Relaxed structures: P63/mmc Mg(0001) on Pnma Ru2Si(100)

7 cells of Mg(0001) on 2 of Ru2Si(100), with [1-540] along [010]; the film is strained by +2.6% and −3.7% in the plane and +0.3% along its normal. The learned potential PET-MAD placed the film on the substrate, for up to three pairs of terminations. DFT then relaxed up to 6 Å on each side of the interface, with the rest of the substrate held and the rest of the film rigid, and the same atoms of each slab alone.

The interface (Mg35Ru40Si20), relaxed in r2SCAN+rVV10:
95
Lattice="-8.007 0 0 -4.0035 -7.3835 0 0 0 38.4" pbc="T T F"
Ru -7.006 -0.453 7.075
Ru -3.003 -0.453 7.075
Si -7.003 -2.809 7.421
Si -2.999 -2.809 7.421
Si -9.008 -6.691 7.807
Si -5.004 -6.691 7.807
Ru -9.008 -4.161 8.058
Ru -5.004 -4.161 8.058
Ru -5.003 -1.631 8.622
Ru -0.999 -1.631 8.622
Ru -11.009 -5.636 8.795
Ru -7.005 -5.636 8.795
Si -7.003 -0.589 9.615
Si -3 -0.589 9.615
Ru -7.006 -3.132 9.757
Ru -3.003 -3.132 9.757
Ru -9.007 -6.906 10.438
Ru -5.003 -6.906 10.438
Si -9.008 -4.418 10.415
Si -5.005 -4.418 10.415
Ru -9.009 -2.103 11.267
Ru -5.005 -2.103 11.267
Ru -7.007 -5.283 11.436
Ru -3.003 -5.283 11.436
Ru -7.006 -0.484 12.197
Ru -3.003 -0.484 12.197
Si -7.006 -2.97 12.374
Si -3.003 -2.97 12.374
Si -9.008 -6.662 12.896
Si -5.004 -6.662 12.896
Ru -9.008 -4.176 13.072
Ru -5.004 -4.176 13.072
Ru -5.004 -1.569 13.876
Ru -1.001 -1.569 13.876
Ru -11.011 -5.779 14.046
Ru -7.013 -5.791 14.047
Ru -6.995 -3.197 14.844
Ru -3.006 -3.197 14.839
Si -7.015 -0.699 14.854
Si -2.993 -0.712 14.921
Si -9.008 -4.374 15.503
Ru -9.008 -6.875 15.619
Ru -5.007 -6.844 15.637
Si -4.998 -4.388 15.557
Ru -5.01 -2.122 16.503
Ru -9.014 -2.142 16.583
Ru -7.062 -5.259 16.706
Ru -2.942 -5.26 16.718
Ru -7.008 -0.566 17.254
Ru -3.014 -0.576 17.346
Si -7.026 -2.957 17.788
Si -2.986 -2.939 17.829
Si -5.013 -6.481 17.976
Si -9.002 -6.359 17.978
Ru -5.002 -4.154 18.307
Ru -9.001 -4.046 18.66
Ru -5.114 -1.197 18.958
Ru -0.95 -1.163 19.119
Ru -11.006 -6.297 19.231
Ru -7.011 -6.227 19.259
Mg -3.38 -3.893 20.381
Mg -6.493 -3.712 20.43
Mg -5.027 -6.421 20.94
Mg -3.345 -0.906 20.924
Mg -8.993 -5.704 20.964
Mg -6.665 -0.786 21.106
Mg -8.995 -2.644 21.291
Mg -4.218 -3.114 23.314
Mg -6.582 -5.289 23.351
Mg -3.605 -6.264 23.606
Mg -7.09 -2.189 23.719
Mg -1.877 -0.983 23.705
Mg -4.811 -0.034 23.704
Mg -9.407 -4.221 23.794
Mg -5.471 -6.744 26.272
Mg -8.331 -5.689 26.272
Mg -3.183 -4.635 26.272
Mg -6.043 -3.58 26.272
Mg -8.902 -2.525 26.272
Mg -3.755 -1.47 26.272
Mg -6.615 -0.415 26.272
Mg -3.665 -6.348 28.871
Mg -6.525 -5.293 28.871
Mg -9.384 -4.238 28.871
Mg -4.237 -3.183 28.871
Mg -7.096 -2.129 28.871
Mg -1.949 -1.074 28.871
Mg -4.809 -0.019 28.871
Mg -5.476 -6.742 31.492
Mg -8.335 -5.688 31.492
Mg -3.188 -4.633 31.492
Mg -6.048 -3.578 31.492
Mg -8.907 -2.523 31.492
Mg -3.76 -1.469 31.492
Mg -6.62 -0.414 31.492

The strained slab of P63/mmc Mg(0001) alone (Mg35), relaxed in r2SCAN+rVV10:
35
Lattice="-8.007 0 0 -4.0035 -7.3835 0 0 0 24" pbc="T T F"
Mg -5.495 -6.763 6.725
Mg -8.354 -5.708 6.725
Mg -3.207 -4.653 6.727
Mg -6.067 -3.599 6.725
Mg -8.926 -2.543 6.724
Mg -3.779 -1.489 6.726
Mg -6.638 -0.434 6.726
Mg -3.663 -6.352 9.402
Mg -6.523 -5.297 9.403
Mg -9.383 -4.243 9.401
Mg -4.235 -3.188 9.403
Mg -7.095 -2.133 9.402
Mg -1.947 -1.079 9.402
Mg -4.807 -0.023 9.402
Mg -5.495 -6.762 12
Mg -8.355 -5.707 12
Mg -3.208 -4.652 12
Mg -6.067 -3.598 12
Mg -8.927 -2.543 12
Mg -3.78 -1.488 12
Mg -6.639 -0.433 12
Mg -3.689 -6.366 14.599
Mg -6.549 -5.311 14.599
Mg -9.409 -4.256 14.599
Mg -4.261 -3.201 14.599
Mg -7.121 -2.147 14.599
Mg -1.974 -1.092 14.599
Mg -4.833 -0.037 14.599
Mg -5.5 -6.76 17.22
Mg -8.36 -5.706 17.22
Mg -3.213 -4.651 17.22
Mg -6.072 -3.596 17.22
Mg -8.932 -2.541 17.22
Mg -3.785 -1.486 17.22
Mg -6.644 -0.432 17.22

The interface (Mg35Ru40Si20), relaxed in r2SCAN+rVV10:
95
Lattice="-8.007 0 0 -4.0035 -7.3835 0 0 0 38.4" pbc="T T F"
Ru -7.01 -5.078 6.96
Ru -3.006 -5.078 6.96
Ru -7.007 -0.248 7.423
Ru -3.004 -0.248 7.423
Si -7.006 -2.641 7.709
Si -3.002 -2.641 7.709
Si -9.008 -6.66 8.174
Si -5.005 -6.66 8.174
Ru -9.009 -4.152 8.157
Ru -5.006 -4.152 8.157
Ru -5.004 -1.62 8.97
Ru -1.001 -1.62 8.97
Ru -11.008 -5.753 9.351
Ru -7.005 -5.753 9.351
Ru -7.007 -3.161 10.086
Ru -3.004 -3.161 10.086
Si -7.005 -0.705 10.149
Si -3.002 -0.705 10.149
Si -9.008 -4.455 10.65
Si -5.004 -4.455 10.65
Ru -9.007 -6.92 10.866
Ru -5.003 -6.92 10.866
Ru -9.008 -2.139 11.639
Ru -5.005 -2.139 11.639
Ru -7.006 -5.242 11.881
Ru -3.003 -5.242 11.881
Ru -7.006 -0.484 12.616
Ru -3.003 -0.484 12.616
Si -7.006 -2.97 12.793
Si -3.003 -2.97 12.793
Si -9.008 -6.662 13.315
Si -5.004 -6.662 13.315
Ru -9.008 -4.176 13.491
Ru -5.004 -4.176 13.491
Ru -5.04 -1.578 14.273
Ru -0.963 -1.584 14.261
Ru -11.006 -5.815 14.491
Ru -7.01 -5.82 14.475
Ru -3 -3.218 15.218
Ru -7.004 -3.23 15.279
Si -3.001 -0.755 15.28
Si -7.008 -0.824 15.61
Ru -9.057 -6.838 16.022
Ru -4.959 -6.832 15.986
Si -9.016 -4.351 15.977
Si -4.998 -4.354 15.974
Ru -4.905 -2.073 16.922
Ru -9.094 -2.041 16.896
Ru -6.996 -5.363 17.109
Ru -3.008 -5.204 17.164
Ru -3.022 -0.383 17.637
Si -6.97 -2.893 17.782
Ru -7.011 -0.439 18.053
Si -4.969 -6.431 18.333
Si -2.992 -3.032 18.289
Si -9.077 -6.457 18.399
Ru -8.822 -4.071 18.711
Ru -5.149 -4.091 18.857
Ru -1.573 -1.261 19.425
Ru -4.492 -1.387 19.48
Mg -7.071 -5.627 20.092
Mg -7.258 -2.162 20.375
Mg -4.387 -6.484 20.925
Mg -10.001 -3.778 20.982
Mg -9.564 -7.038 21.114
Mg -4.874 -3.378 21.393
Mg -2.915 -0.978 21.603
Mg -10.568 -5.768 23.619
Mg -8.131 -3.72 23.559
Mg -5.861 -1.6 23.664
Mg -0.746 -0.621 23.687
Mg -7.694 -6.809 23.915
Mg -5.389 -4.886 23.886
Mg -3.045 -2.76 23.94
Mg -9.446 -7.335 26.416
Mg -4.298 -6.28 26.416
Mg -7.158 -5.225 26.416
Mg -10.018 -4.17 26.416
Mg -4.87 -3.116 26.416
Mg -7.73 -2.061 26.416
Mg -2.583 -1.006 26.416
Mg -7.64 -6.938 29.015
Mg -10.5 -5.883 29.015
Mg -5.352 -4.829 29.015
Mg -8.212 -3.774 29.015
Mg -3.064 -2.719 29.015
Mg -5.924 -1.664 29.015
Mg -0.777 -0.61 29.015
Mg -9.451 -7.333 31.636
Mg -4.303 -6.278 31.636
Mg -7.163 -5.223 31.636
Mg -10.023 -4.169 31.636
Mg -4.875 -3.114 31.636
Mg -7.735 -2.059 31.636
Mg -2.587 -1.004 31.636

The interface (Mg35Ru40Si20), relaxed in r2SCAN+rVV10:
95
Lattice="-8.007 0 0 -4.0035 -7.3835 0 0 0 38.4" pbc="T T F"
Si -9.009 -4.33 7.008
Si -5.005 -4.33 7.008
Ru -9.009 -6.883 7.121
Ru -5.006 -6.883 7.121
Ru -9.009 -2.026 7.662
Ru -5.006 -2.026 7.662
Ru -7.006 -5.286 7.853
Ru -3.003 -5.286 7.853
Ru -7.004 -0.461 8.464
Ru -3.001 -0.461 8.464
Si -7.006 -2.936 8.816
Si -3.002 -2.936 8.816
Si -9.007 -6.653 9.42
Si -5.004 -6.653 9.42
Ru -9.009 -4.156 9.497
Ru -5.006 -4.156 9.497
Ru -5.004 -1.559 10.256
Ru -1.001 -1.559 10.256
Ru -11.01 -5.821 10.421
Ru -7.006 -5.821 10.421
Ru -7.007 -3.191 11.227
Ru -3.003 -3.191 11.227
Si -7.006 -0.73 11.426
Si -3.002 -0.73 11.426
Si -9.008 -4.414 11.919
Si -5.004 -4.414 11.919
Ru -9.008 -6.9 12.096
Ru -5.004 -6.9 12.096
Ru -9.008 -2.123 12.899
Ru -5.004 -2.123 12.899
Ru -7.006 -5.261 13.048
Ru -3.003 -5.261 13.048
Ru -7.011 -0.489 13.865
Ru -3.003 -0.486 13.864
Si -6.997 -2.975 14.002
Si -3.008 -2.972 14.018
Si -9.015 -6.681 14.569
Si -5.01 -6.685 14.568
Ru -9.005 -4.211 14.659
Ru -5.002 -4.222 14.698
Ru -4.994 -1.598 15.507
Ru -0.995 -1.602 15.532
Ru -11.01 -5.821 15.708
Ru -7.021 -5.818 15.706
Ru -6.984 -3.225 16.44
Ru -3.019 -3.241 16.465
Si -7.007 -0.717 16.613
Si -2.987 -0.721 16.606
Si -9.015 -4.529 17.009
Si -5.004 -4.534 17.117
Ru -9.016 -6.953 17.39
Ru -5.001 -6.927 17.413
Ru -8.972 -2.225 18.108
Ru -4.973 -2.091 18.076
Ru -2.936 -5.264 18.416
Ru -7.092 -5.193 18.395
Si -3.025 -2.982 18.98
Si -6.918 -2.925 18.979
Ru -7.045 -0.538 19.119
Ru -2.975 -0.533 19.064
Mg -8.922 -6.419 20.043
Mg -5.089 -6.099 19.957
Mg -1.273 -1.804 20.801
Mg -4.79 -1.919 20.878
Mg -7.273 -4.314 21.162
Mg -2.871 -4.514 21.252
Mg -7.085 -0.124 21.668
Mg -6.477 -7.02 22.689
Mg -8.758 -4.949 23.636
Mg -5.778 -3.81 23.668
Mg -2.966 -2.682 23.681
Mg -8.138 -1.782 23.831
Mg -5.199 -0.645 23.872
Mg -3.66 -5.927 23.959
Mg -8.233 -6.615 26.392
Mg -5.373 -5.561 26.392
Mg -2.513 -4.506 26.392
Mg -7.661 -3.451 26.392
Mg -4.801 -2.396 26.392
Mg -1.942 -1.341 26.392
Mg -7.089 -0.287 26.392
Mg -6.427 -7.012 28.991
Mg -3.567 -5.957 28.991
Mg -8.714 -4.902 28.991
Mg -5.855 -3.847 28.991
Mg -2.995 -2.793 28.991
Mg -8.143 -1.738 28.991
Mg -5.283 -0.683 28.991
Mg -8.238 -6.617 31.612
Mg -5.378 -5.562 31.612
Mg -2.518 -4.507 31.612
Mg -7.666 -3.453 31.612
Mg -4.806 -2.398 31.612
Mg -1.946 -1.343 31.612
Mg -7.094 -0.288 31.612
